Relaxed surfaces of KP6Ga3Al2Sn (P3m1)

Miller indices refer to the conventional cell with roughly a = 3.9 Å, c = 22.3 Å. A slab's termination, or an adsorbate's site, needn't be the most stable one. Unless it was free, the lattice is the bulk crystal's, which may come from another functional.

A (0001) slab (4 Al, 6 Ga, 2 K, 12 P and 2 Sn atoms), relaxed in r2SCAN with the first 16 atoms held:
26
Lattice="3.878 0 0 0 6.7169 0 0 0 37.8091" pbc="T T F"
P 1.939 1.119 13.227
P 0 4.478 13.227
Ga 0 0 13.979
Ga 1.939 3.358 13.979
P 0 0 16.381
P 1.939 3.358 16.381
Al 0 2.239 17.133
Al 1.939 5.597 17.133
P 0 2.239 19.54
P 1.939 5.597 19.54
Al 1.939 1.119 20.294
Al 0 4.478 20.294
P 1.939 1.119 22.691
P 0 4.478 22.691
Ga 0 0 23.456
Ga 1.939 3.358 23.456
K 0 6.661 7.934
P 0 2.25 9.955
P 1.939 5.582 10.03
Ga 1.939 1.145 10.84
Ga 0 4.448 10.837
Sn 1.939 3.329 26.117
Sn 0 0.024 26.165
P 0 4.473 27.347
P 1.939 1.12 27.41
K 1.939 3.419 29.713

A (11-20) slab (12 Al, 18 Ga, 6 K, 36 P and 6 Sn atoms), relaxed in r2SCAN:
78
Lattice="6.7169 0 0 0 22.2491 0 0 0 25.255" pbc="T T F"
K 6.612 0.185 7.211
P 4.448 5.538 7.629
P 6.67 8.609 7.622
P 2.165 11.746 7.609
P 4.37 14.85 7.557
P 4.502 19.672 7.658
P 2.309 2.275 7.767
Sn 6.501 18.308 7.99
Al 1.971 9.523 8.245
Al 4.191 12.636 8.225
Ga 4.249 3.341 8.321
Ga 6.489 6.389 8.278
Ga 6.326 15.696 8.356
Sn 3.487 18.345 9.547
Al 5.678 9.31 9.644
Al 1.198 12.45 9.636
Ga 3.442 15.661 9.602
K 3.42 22.116 9.562
P 5.686 2.16 9.718
Ga 1.206 2.999 9.72
Ga 3.434 6.177 9.683
P 1.219 19.554 9.663
P 1.211 5.383 9.778
P 3.436 8.553 9.759
P 5.667 11.695 9.75
P 1.21 14.826 9.773
P 4.545 5.388 11.634
P 0.055 8.556 11.629
P 2.287 11.716 11.633
P 4.525 14.876 11.606
Sn 0.088 18.315 11.636
P 4.541 19.503 11.625
K 0.06 22.073 11.596
P 2.314 2.137 11.667
Ga 4.536 2.996 11.69
Ga 0.064 6.164 11.709
Al 2.298 9.324 11.703
Al 4.531 12.485 11.692
Ga 0.061 15.635 11.705
Ga 3.422 6.164 13.546
P 5.672 2.137 13.588
Ga 1.178 2.996 13.565
P 1.186 5.388 13.621
P 3.414 8.556 13.626
Al 5.656 9.324 13.552
P 5.645 11.716 13.622
Al 1.172 12.485 13.563
P 1.166 14.876 13.649
Ga 3.419 15.635 13.55
Sn 3.446 18.315 13.619
P 1.183 19.503 13.63
K 3.419 22.073 13.659
P 2.328 2.16 15.537
Ga 4.564 2.999 15.535
P 4.57 5.383 15.477
P 0.078 8.553 15.496
P 2.308 11.695 15.505
P 4.568 14.826 15.482
Ga 0.076 6.177 15.572
Al 2.32 9.31 15.611
Al 4.557 12.45 15.619
P 4.578 19.554 15.592
Ga 0.083 15.661 15.653
Sn 0.129 18.345 15.708
K 0.062 22.116 15.693
Ga 0.891 3.341 16.934
Ga 2.967 15.696 16.9
Ga 3.131 6.389 16.977
Al 5.33 9.523 17.01
Al 0.833 12.636 17.03
Sn 3.143 18.308 17.265
P 5.668 2.275 17.488
P 1.09 5.538 17.626
P 3.312 8.609 17.633
P 5.523 11.746 17.646
P 1.144 19.672 17.597
P 1.011 14.85 17.698
K 3.254 0.185 18.044

A (0001) slab (2 Al, 3 Ga, 1 K, 6 P and 1 Sn atoms), relaxed in r2SCAN with the first 7 atoms held:
13
Lattice="3.878 0 0 -1.939 3.3585 0 0 0 35.1532" pbc="T T F"
P 1.939 1.119 13.227
Ga 0 0 13.979
P 0 0 16.381
Al 0 2.239 17.133
P 0 2.239 19.54
Al 1.939 1.119 20.294
P 1.939 1.119 22.691
K 0 0 7.842
P 0 2.239 10.011
Ga 1.939 1.119 10.865
Ga 0 0 23.464
Sn 0 0 26.138
P 1.939 1.119 27.289

A (01-19) slab (12 Al, 18 Ga, 6 K, 36 P and 6 Sn atoms), relaxed in r2SCAN with the first 30 atoms held:
78
Lattice="3.878 0 0 -1.939 37.5319 0 0 0 27.3419" pbc="T T F"
Al 1.939 6.51 11.49
P 0 10.636 11.551
Ga 1.939 11.991 11.598
P 0 18.821 11.762
K 0 24.002 12.277
P 0 28.933 13.132
Ga 1.939 30.326 13.127
P 0 34.443 13.2
P 1.939 2.387 13.315
Ga 1.939 35.79 13.258
Al 0 3.735 13.372
P 1.939 7.866 13.425
Sn 1.939 18.99 13.421
Al 0 9.215 13.481
P 1.939 13.341 13.542
Ga 0 14.696 13.589
P 1.939 21.526 13.753
K 1.939 26.706 14.268
P 1.939 31.638 15.123
Ga 0 33.031 15.118
Ga 1.939 0.963 15.249
P 1.939 37.148 15.191
P 0 5.092 15.306
Al 1.939 6.439 15.363
P 0 10.571 15.416
Sn 0 21.695 15.411
Al 1.939 11.919 15.472
P 0 16.045 15.533
Ga 1.939 17.4 15.58
P 0 24.23 15.744
K 0 15.909 7.273
P 0 12.893 7.803
P 0 29.015 9.038
P 0 23.418 9.065
P 0 34.414 9.156
P 1.939 2.347 9.293
Sn 1.939 13.331 9.306
P 1.939 7.764 9.45
Ga 1.939 24.598 9.512
Ga 1.939 30.109 9.667
P 1.939 15.999 9.77
Al 1.939 35.51 9.783
Al 0 3.432 9.914
K 1.939 20.968 9.882
Ga 0 8.892 10.012
Ga 0 27.701 11.027
P 1.939 26.296 11.109
Ga 0 33.162 11.179
Al 1.939 1.069 11.296
P 1.939 31.802 11.254
P 1.939 37.241 11.347
Sn 0 16.255 11.381
P 0 5.164 11.478
K 0 29.438 16.239
P 0 34.329 17.097
Ga 1.939 35.698 17.076
P 1.939 2.319 17.202
Ga 0 3.681 17.271
P 1.939 7.818 17.31
Al 0 9.18 17.403
P 1.939 13.303 17.42
Sn 1.939 24.53 17.389
Al 0 14.659 17.51
P 1.939 18.78 17.528
Ga 0 20.13 17.611
P 1.939 27.029 17.88
Ga 1.939 0.484 18.648
K 1.939 32.518 18.621
Ga 1.939 6.005 18.781
Al 1.939 11.491 18.896
Al 1.939 16.97 19
Ga 1.939 22.451 19.064
P 1.939 36.876 19.187
P 0 4.87 19.346
P 0 10.377 19.456
Sn 0 27.669 19.465
P 0 15.862 19.558
P 0 21.323 19.677

A (11-21) slab (12 Al, 18 Ga, 6 K, 36 P and 6 Sn atoms), relaxed in r2SCAN with the first 28 atoms held:
78
Lattice="6.7169 0 0 3.3585 22.3334 0 0 0 27.0429" pbc="T T F"
Sn 3.358 17.772 11.536
P 7.836 19.003 11.643
K 3.358 21.649 11.874
P 2.239 1.542 12.068
Ga 4.478 2.369 12.14
P 4.478 4.741 12.347
Ga 6.717 5.491 12.412
P 6.717 7.883 12.621
Al 2.239 8.633 12.686
P 2.239 11.031 12.895
Al 4.478 11.782 12.96
P 4.478 14.17 13.169
Ga 6.717 14.932 13.235
Sn 6.717 17.604 13.468
P 4.478 18.834 13.575
K 6.717 21.48 13.806
P 5.597 1.374 14
Ga 1.119 2.2 14.072
P 1.119 4.573 14.279
Ga 3.358 5.322 14.344
P 3.358 7.715 14.552
Al 5.597 8.465 14.618
P 5.597 10.863 14.827
Al 7.836 11.613 14.892
P 7.836 14.002 15.1
Ga 3.358 14.764 15.167
Sn 3.358 17.435 15.399
P 7.836 18.666 15.507
K 6.614 0.029 7.424
P 2.296 1.933 8.212
P 9.171 19.178 8.244
P 4.398 5.259 8.346
P 6.636 8.333 8.612
Ga 4.206 3.012 8.833
P 2.155 11.472 8.879
Ga 6.446 6.063 9.043
P 4.393 14.619 9.134
Al 1.95 9.195 9.288
Sn 7.001 18.058 9.369
P 4.111 19.307 9.546
Al 4.187 12.334 9.554
K 6.733 21.633 9.74
Ga 6.471 15.413 9.766
P 5.623 1.69 10.111
Ga 1.147 2.53 10.187
P 1.16 4.9 10.433
Ga 3.386 5.7 10.457
P 3.399 8.062 10.699
Al 5.645 8.829 10.699
P 5.637 11.2 10.968
Al 7.887 11.961 10.968
Ga 3.418 15.103 11.248
P 7.889 14.322 11.257
K 3.364 21.152 15.904
P 2.258 1.166 15.953
Ga 4.49 2.018 16.021
P 4.509 4.39 16.187
Ga 6.736 5.174 16.306
P 6.743 7.539 16.471
Al 2.27 8.297 16.608
P 2.255 10.673 16.747
Al 4.495 11.449 16.892
P 4.449 13.829 17.035
Ga 6.685 14.604 17.135
Ga 0.825 2.23 17.444
Sn 6.881 17.273 17.447
P 4.51 18.425 17.503
Ga 3.067 5.277 17.758
P 5.608 1.099 17.878
Al 5.276 8.399 18.051
P 1.022 4.362 18.306
Al 7.49 11.525 18.326
K 6.636 21.196 18.276
Ga 2.866 14.771 18.507
P 3.251 7.433 18.575
P 5.468 10.559 18.848
P 7.64 13.686 19.11
Sn 2.734 17.39 19.162
